Crystal record: Y3Sc3RhPbSi (P-6)

Y3Sc3RhPbSi was derived from Y3Sc3RhSi2 (P-62m; itself a constructed crystal) by replacing 50% of the Si by Pb in an ordered pattern.

Method
We optimised the atoms and lattice with plane-wave r2SCAN in VASP, keeping the symmetry. We then ran the hybrid HSE06 (VASP) on the result. For comparison we relaxed it with PBEsol (Quantum ESPRESSO) and the machine-learned potential PET-OMAD-S.

Computing times, on virtual CPUs of a shared Intel Xeon server
Method | k-points | One run
r2SCAN (VASP) | 5×5×8 | not given
r2SCAN (GPAW) | 5×5×8 | 30 min on 8 CPUs
PBEsol (Quantum ESPRESSO) | 5×5×8 | not given
r2SCAN+rVV10 (VASP) | 5×5×8 | not given
HSE06 (VASP) | 6×6×8 | not given
PET-OMAD-S | n/a | under 1 s on 1 CPU
One run is the wall time to compute the 9-atom cell from scratch, at fixed geometry with those k-points, plus any analysis of its bands, orbitals and charges, which differs between methods. HSE06 (VASP) takes its exact exchange from every second k-point along each axis.

HSE06 tends to make a metal's bands too wide and its moments too large, so a GGA is often nearer to measurement. The density of states is a broadened average over interpolated bands, and can be 20% or more from the value at the Fermi level itself. The k-mesh alone can make changes of about 3% in the density of states, so its trend here is hardly resolved. A review of the runs doubts the density of states, as the average over energy may be far from the value at the Fermi level itself, and can even change the other way.

Structure
The crystal is hexagonal (P-6). Its primitive cell in POSCAR format:
Y3Sc3RhPbSi
1.0
7.6989 0 0
-3.8494 6.6674 0
0 0 4.2146
Pb Si Sc Y Rh
1 1 3 3 1
Direct
0.3333 0.6667 0.5
0.6667 0.3333 0.5
0.7682 0.0069 0.5
0.2387 0.2318 0.5
0.9931 0.7613 0.5
0.418 0.0175 0
0.5995 0.582 0
0.9825 0.4005 0
0 0 0

Properties
Property | Method and value
Formation energy (eV/atom) | r2SCAN gives −0.694, PBEsol gives −0.635, PET-OMAD-S gives −0.651
Volume per atom (Å³) | r2SCAN gives 24.04, PBEsol gives 23.14, PET-OMAD-S gives 23.15
Bulk modulus (GPa) | PET-OMAD-S gives 69
Density of states within 0.4 eV of E_F (states/eV per atom) | r2SCAN gives 1.00, HSE06 gives 0.74, PBEsol gives 1.11

It has no band gap in r2SCAN, and the states at the Fermi level are mainly Sc d and Y d. It has none in HSE06 either.

Stability
At 0 K, PET-OMAD-S finds no imaginary vibration in a supercell of 18 atoms. Its r2SCAN energy of mixing from Y3Sc3RhSi2 and Y3Sc3RhPb2 in the P-62m structure is +6 meV/atom.